Relaxed structures: Pmmm KAuO2(010) on I-42d CuGaSe2(101)

4 cells of KAuO2(010) on 2 of CuGaSe2(101), with [001] along [010]; the film is strained by +2.3% and −3.6% in the plane and +1.8% along its normal. The learned potential PET-MAD placed the film on the substrate, for up to three pairs of terminations. DFT then relaxed up to 6 Å on each side of the interface, with the rest of the substrate held and the rest of the film rigid, and the same atoms of each slab alone.

The interface (28 Au, 20 Cu, 20 Ga, 28 K, 56 O and 40 Se atoms), relaxed in r2SCAN+rVV10:
192
Lattice="5.5943 0 0 0 12.3769 0 0 0 64" pbc="T T F"
Se 4.212 5.305 6.951
Se 1.415 11.493 6.951
Se 1.314 2.914 7.962
Se 4.111 9.103 7.962
Ga 2.404 0.838 8.139
Ga 5.201 7.027 8.139
Ga 2.785 4.657 8.736
Ga 5.582 10.845 8.736
Se 4.281 0.423 9.515
Se 1.484 6.612 9.515
Cu 0.112 2.336 9.955
Cu 2.91 8.524 9.955
Se 4.198 4.105 10.652
Se 1.401 10.294 10.652
Cu 5.562 5.978 11.268
Cu 2.765 12.167 11.268
Se 1.393 1.666 11.886
Se 4.191 7.855 11.886
Ga 2.797 3.527 12.527
Ga 0 9.715 12.527
Se 1.377 5.39 13.151
Se 4.174 11.579 13.151
Ga 0 1.065 13.775
Ga 2.797 7.253 13.775
Se 4.196 2.938 14.418
Se 1.399 9.126 14.418
Cu 0 4.791 15.023
Cu 2.797 10.98 15.023
Se 1.42 0.466 15.646
Se 4.217 6.654 15.646
Cu 2.797 2.329 16.27
Cu 0 8.518 16.27
Se 1.399 4.183 16.875
Se 4.196 10.371 16.875
Ga 2.797 6.055 17.518
Ga 0 12.244 17.518
Se 4.174 1.73 18.141
Se 1.377 7.919 18.141
Ga 0 3.593 18.765
Ga 2.797 9.782 18.765
Se 4.196 5.466 19.408
Se 1.399 11.655 19.408
Cu 2.797 1.131 20.013
Cu 0 7.32 20.013
Se 1.42 2.994 20.637
Se 4.217 9.183 20.637
Cu 2.797 4.858 21.26
Cu 0 11.046 21.26
Se 4.196 0.523 21.865
Se 1.399 6.711 21.865
Ga 0 2.396 22.508
Ga 2.797 8.584 22.508
Se 4.174 4.259 23.132
Se 1.377 10.447 23.132
Ga 0 6.122 23.755
Ga 2.797 12.31 23.755
Se 1.399 1.806 24.398
Se 4.196 7.995 24.398
Cu 2.797 3.66 25.003
Cu 0 9.848 25.003
Se 1.42 5.523 25.627
Se 4.217 11.711 25.627
Cu 5.593 1.185 26.239
Cu 2.78 7.401 26.256
Se 4.207 3.042 26.812
Se 1.348 9.229 26.872
Ga 5.572 4.925 27.473
Ga 2.793 11.042 27.515
Se 1.401 0.586 28.068
Se 4.19 6.81 28.101
Ga 2.891 2.405 28.754
Ga 0.052 8.648 28.865
Se 1.493 4.35 29.31
Cu 5.131 0.337 29.434
Se 4.118 10.498 29.5
Cu 2.456 6.615 29.622
Cu 5.561 2.889 30.14
Se 3.804 1.704 30.84
Se 1.101 8.01 30.847
Cu 2.767 9.651 31.27
K 0.543 11.765 32.278
K 0.499 5.237 32.454
O 2.263 9.937 33.201
Au 3.469 8.37 33.722
O 2.126 6.865 33.817
O 4.757 9.948 33.77
Au 3.427 11.478 33.822
O 2.099 0.618 33.921
O 2.074 3.745 33.946
Au 3.361 2.193 34.047
Au 3.358 5.289 34.041
O 4.664 6.82 34.127
O 4.648 0.639 34.179
O 4.631 3.748 34.167
K 0.638 8.397 35.537
K 0.596 2.204 35.686
K 0.582 5.287 35.827
K 0.585 11.504 35.762
O 2.097 9.919 37.392
O 2.093 0.636 37.502
Au 3.389 2.185 37.533
O 2.093 3.733 37.517
Au 3.39 5.283 37.529
O 2.096 6.835 37.478
O 4.688 6.831 37.54
Au 3.397 8.375 37.466
O 4.694 9.922 37.456
Au 3.392 11.468 37.482
O 4.685 0.637 37.558
O 4.683 3.734 37.572
K 0.599 2.185 39.288
K 0.599 5.279 39.288
K 0.599 8.373 39.288
K 0.599 11.467 39.288
O 2.097 0.631 41.082
O 4.694 0.641 41.081
Au 3.395 2.183 41.079
O 2.097 3.725 41.082
O 4.694 3.736 41.081
Au 3.395 5.278 41.079
O 2.097 6.82 41.082
O 4.694 6.83 41.081
Au 3.395 8.372 41.079
O 2.097 9.914 41.082
O 4.694 9.924 41.081
Au 3.395 11.466 41.079
K 0.599 2.185 42.873
K 0.599 5.279 42.873
K 0.599 8.373 42.873
K 0.599 11.467 42.873
O 2.097 0.631 44.666
O 4.694 0.641 44.666
Au 3.395 2.183 44.664
O 2.097 3.725 44.666
O 4.694 3.736 44.666
Au 3.395 5.278 44.664
O 2.097 6.82 44.666
O 4.694 6.83 44.666
Au 3.395 8.372 44.664
O 2.097 9.914 44.666
O 4.694 9.924 44.666
Au 3.395 11.466 44.664
K 0.599 2.185 46.458
K 0.599 5.279 46.458
K 0.599 8.373 46.458
K 0.599 11.467 46.458
Au 3.395 2.183 48.249
Au 3.395 5.278 48.249
Au 3.395 8.372 48.249
Au 3.395 11.466 48.249
O 2.097 0.631 48.251
O 4.694 0.641 48.25
O 2.097 3.725 48.251
O 4.694 3.736 48.25
O 2.097 6.82 48.251
O 4.694 6.83 48.25
O 2.097 9.914 48.251
O 4.694 9.924 48.25
K 0.599 2.185 50.043
K 0.599 5.279 50.043
K 0.599 8.373 50.043
K 0.599 11.467 50.043
O 2.096 0.638 51.831
O 4.691 0.637 51.833
Au 3.394 2.185 51.828
O 2.096 3.732 51.831
O 4.692 3.731 51.832
Au 3.394 5.279 51.827
O 2.096 6.826 51.831
O 4.691 6.825 51.833
Au 3.394 8.374 51.828
O 2.096 9.921 51.831
O 4.692 9.92 51.832
Au 3.394 11.467 51.827
K 0.599 2.186 53.572
K 0.599 8.374 53.572
K 0.599 5.281 53.723
K 0.599 11.47 53.723
O 2.102 0.648 55.421
O 4.688 0.647 55.427
Au 3.395 2.187 55.372
O 2.102 3.725 55.419
O 4.687 3.725 55.423
Au 3.395 5.281 55.445
O 2.102 6.836 55.421
O 4.688 6.836 55.427
Au 3.395 8.375 55.372
O 2.102 9.914 55.419
O 4.687 9.914 55.423
Au 3.395 11.47 55.445
K 0.601 2.19 56.988
K 0.601 8.379 56.988

The strained slab of Pmmm KAuO2(010) alone (28 Au, 28 K and 56 O atoms), relaxed in r2SCAN+rVV10:
112
Lattice="5.5943 0 0 0 12.3769 0 0 0 38.4" pbc="T T F"
K 0.496 5.266 6.944
K 0.496 11.455 6.944
O 4.581 0.619 8.448
Au 3.293 2.17 8.437
O 2.004 3.722 8.449
O 4.581 3.722 8.447
O 2.004 6.807 8.45
O 4.582 6.807 8.447
Au 3.293 8.359 8.437
O 2.004 9.911 8.449
O 4.581 9.91 8.447
O 2.004 0.619 8.451
Au 3.293 5.265 8.487
Au 3.293 11.453 8.487
K 0.495 2.17 10.144
K 0.496 8.358 10.144
K 0.496 5.263 10.317
K 0.496 11.452 10.317
O 1.996 0.622 12.034
O 4.589 0.622 12.033
Au 3.292 2.168 12.03
O 1.996 3.714 12.033
O 4.589 3.714 12.032
Au 3.292 5.262 12.037
O 1.996 6.81 12.033
O 4.589 6.81 12.033
Au 3.292 8.357 12.03
O 1.996 9.902 12.033
O 4.589 9.902 12.032
Au 3.292 11.45 12.037
K 0.496 2.167 13.823
K 0.496 5.261 13.823
K 0.496 8.355 13.823
K 0.496 11.45 13.823
O 1.994 0.614 15.616
O 4.591 0.624 15.616
Au 3.292 2.166 15.614
O 1.994 3.708 15.616
O 4.591 3.718 15.616
Au 3.292 5.26 15.614
O 1.994 6.802 15.616
O 4.591 6.812 15.616
Au 3.292 8.354 15.614
O 1.994 9.896 15.616
O 4.591 9.906 15.616
Au 3.292 11.448 15.614
K 0.496 2.167 17.408
K 0.496 5.261 17.408
K 0.496 8.355 17.408
K 0.496 11.45 17.408
O 1.994 0.614 19.201
O 4.591 0.624 19.201
Au 3.292 2.166 19.199
O 1.994 3.708 19.201
O 4.591 3.718 19.201
Au 3.292 5.26 19.199
O 1.994 6.802 19.201
O 4.591 6.812 19.201
Au 3.292 8.354 19.199
O 1.994 9.896 19.201
O 4.591 9.906 19.201
Au 3.292 11.448 19.199
K 0.496 2.167 20.993
K 0.496 5.261 20.993
K 0.496 8.355 20.993
K 0.496 11.45 20.993
O 1.994 0.614 22.786
O 4.591 0.624 22.785
Au 3.292 2.166 22.784
O 1.994 3.708 22.786
O 4.591 3.718 22.785
Au 3.292 5.26 22.784
O 1.994 6.802 22.786
O 4.591 6.812 22.785
Au 3.292 8.354 22.784
O 1.994 9.896 22.786
O 4.591 9.906 22.785
Au 3.292 11.448 22.784
K 0.496 2.167 24.578
K 0.496 5.261 24.578
K 0.496 8.355 24.578
K 0.496 11.45 24.578
O 1.993 0.62 26.366
O 4.588 0.619 26.368
Au 3.291 2.168 26.363
O 1.993 3.715 26.366
O 4.589 3.714 26.367
Au 3.291 5.261 26.362
O 1.993 6.808 26.366
O 4.588 6.808 26.368
Au 3.291 8.356 26.363
O 1.993 9.903 26.366
O 4.589 9.902 26.367
Au 3.291 11.45 26.362
K 0.496 2.168 28.107
K 0.496 8.357 28.107
K 0.496 5.264 28.258
K 0.496 11.452 28.258
Au 3.292 2.169 29.907
Au 3.292 8.357 29.907
O 1.999 0.63 29.956
O 4.585 0.63 29.962
O 1.999 3.708 29.954
O 4.584 3.708 29.958
Au 3.292 5.264 29.98
O 1.999 6.818 29.956
O 4.585 6.818 29.962
O 1.999 9.896 29.954
O 4.584 9.896 29.958
Au 3.292 11.452 29.98
K 0.498 2.173 31.523
K 0.498 8.361 31.523

The interface (28 Au, 20 Cu, 20 Ga, 28 K, 56 O and 40 Se atoms), relaxed in r2SCAN+rVV10:
192
Lattice="5.5943 0 0 0 12.3769 0 0 0 64" pbc="T T F"
Se 3.815 1.667 6.685
Se 1.018 7.855 6.685
Cu 5.514 0.382 7.376
Cu 2.717 6.571 7.376
Cu 5.272 2.949 7.971
Cu 2.475 9.137 7.971
Se 4.3 5.226 8.268
Se 1.503 11.415 8.268
Ga 2.882 1.01 8.777
Ga 0.085 7.199 8.777
Se 1.42 2.841 9.522
Se 4.217 9.029 9.522
Ga 2.802 4.752 10.118
Ga 0.004 10.941 10.118
Se 4.192 0.419 10.757
Se 1.395 6.607 10.757
Cu 5.589 2.265 11.36
Cu 2.792 8.454 11.36
Se 4.217 4.126 11.984
Se 1.42 10.314 11.984
Cu 0 5.989 12.608
Cu 2.797 12.177 12.608
Se 1.399 1.654 13.212
Se 4.196 7.842 13.212
Ga 2.797 3.527 13.855
Ga 0 9.715 13.855
Se 1.377 5.39 14.479
Se 4.174 11.579 14.479
Ga 0 1.065 15.103
Ga 2.797 7.253 15.103
Se 4.196 2.938 15.746
Se 1.399 9.126 15.746
Cu 0 4.791 16.35
Cu 2.797 10.98 16.35
Se 1.42 0.466 16.974
Se 4.217 6.654 16.974
Cu 2.797 2.329 17.598
Cu 0 8.518 17.598
Se 1.399 4.183 18.202
Se 4.196 10.371 18.202
Ga 2.797 6.055 18.845
Ga 0 12.244 18.845
Se 4.174 1.73 19.469
Se 1.377 7.919 19.469
Ga 0 3.593 20.093
Ga 2.797 9.782 20.093
Se 4.196 5.466 20.736
Se 1.399 11.655 20.736
Cu 2.797 1.131 21.34
Cu 0 7.32 21.34
Se 1.42 2.994 21.964
Se 4.217 9.183 21.964
Cu 2.797 4.858 22.588
Cu 0 11.046 22.588
Se 4.196 0.523 23.192
Se 1.399 6.711 23.192
Ga 0 2.396 23.836
Ga 2.797 8.584 23.836
Se 4.174 4.259 24.459
Se 1.377 10.447 24.459
Ga 0 6.122 25.083
Ga 2.797 12.31 25.083
Se 1.401 1.798 25.736
Se 4.206 7.997 25.726
Cu 2.805 3.652 26.358
Cu 0.002 9.862 26.356
Se 1.419 5.522 26.954
Se 4.215 11.727 26.971
Cu 2.869 7.32 27.609
Cu 0.108 1.128 27.667
Se 4.302 3.044 28.122
Se 1.502 9.243 28.116
Ga 0.049 4.981 28.898
Ga 2.846 11.17 28.913
Ga 2.393 2.666 29.455
Se 4.154 6.753 29.547
Ga 5.251 8.838 29.517
Se 1.35 0.549 29.638
Se 1.357 4.286 30.75
Se 4.172 10.458 30.762
K 3.064 0.682 32.721
K 3.052 6.872 32.69
O 1.553 2.219 34.223
O 4.57 2.216 34.222
Au 0.262 3.768 34.201
O 1.55 5.319 34.208
O 4.569 5.321 34.209
Au 0.264 6.863 34.236
O 1.552 8.407 34.199
O 4.573 8.408 34.194
Au 0.268 9.959 34.184
O 1.556 11.51 34.218
O 4.574 11.509 34.211
Au 0.267 0.675 34.252
K 3.064 3.767 35.889
K 3.066 9.951 35.884
K 3.066 0.67 36.074
K 3.065 6.858 36.06
Au 0.271 0.665 37.794
O 1.567 2.214 37.793
O 4.569 2.213 37.792
Au 0.271 3.76 37.786
O 1.567 5.306 37.788
O 4.568 5.306 37.787
Au 0.271 6.854 37.789
O 1.567 8.402 37.786
O 4.569 8.402 37.785
Au 0.271 9.948 37.785
O 1.567 11.494 37.791
O 4.569 11.494 37.789
K 3.068 0.664 39.568
K 3.068 3.758 39.568
K 3.068 6.853 39.568
K 3.068 9.947 39.568
Au 0.271 0.663 41.359
O 1.569 2.215 41.361
O 4.566 2.205 41.361
Au 0.271 3.757 41.359
O 1.569 5.309 41.361
O 4.566 5.299 41.361
Au 0.271 6.851 41.359
O 1.569 8.403 41.361
O 4.566 8.393 41.361
Au 0.271 9.946 41.359
O 1.569 11.498 41.361
O 4.566 11.488 41.361
K 3.068 0.664 43.153
K 3.068 3.758 43.153
K 3.068 6.853 43.153
K 3.068 9.947 43.153
Au 0.271 0.663 44.944
O 1.569 2.215 44.945
O 4.566 2.205 44.946
Au 0.271 3.757 44.944
O 1.569 5.309 44.945
O 4.566 5.299 44.946
Au 0.271 6.851 44.944
O 1.569 8.403 44.945
O 4.566 8.393 44.946
Au 0.271 9.946 44.944
O 1.569 11.498 44.945
O 4.566 11.488 44.946
K 3.068 0.664 46.738
K 3.068 3.758 46.738
K 3.068 6.853 46.738
K 3.068 9.947 46.738
Au 0.271 0.663 48.528
O 1.569 2.215 48.53
O 4.566 2.205 48.531
Au 0.271 3.757 48.528
O 1.569 5.309 48.53
O 4.566 5.299 48.531
Au 0.271 6.851 48.528
O 1.569 8.403 48.53
O 4.566 8.393 48.531
Au 0.271 9.946 48.528
O 1.569 11.498 48.53
O 4.566 11.488 48.531
K 3.068 0.664 50.322
K 3.068 3.758 50.322
K 3.068 6.853 50.322
K 3.068 9.947 50.322
Au 0.269 0.664 52.107
O 1.567 2.21 52.112
O 4.565 2.211 52.111
Au 0.269 3.759 52.108
O 1.567 5.305 52.111
O 4.565 5.306 52.11
Au 0.269 6.853 52.107
O 1.567 8.399 52.112
O 4.565 8.4 52.111
Au 0.269 9.947 52.108
O 1.567 11.494 52.111
O 4.565 11.494 52.11
K 3.068 3.76 53.852
K 3.068 9.948 53.852
K 3.068 0.667 54.003
K 3.068 6.855 54.003
Au 0.27 0.666 55.725
O 1.563 2.221 55.706
O 4.572 2.221 55.701
Au 0.27 3.76 55.652
O 1.562 5.299 55.703
O 4.572 5.299 55.698
Au 0.27 6.855 55.725
O 1.563 8.409 55.706
O 4.572 8.41 55.701
Au 0.27 9.949 55.652
O 1.562 11.487 55.703
O 4.572 11.487 55.698
K 3.07 3.764 57.268
K 3.07 9.953 57.268
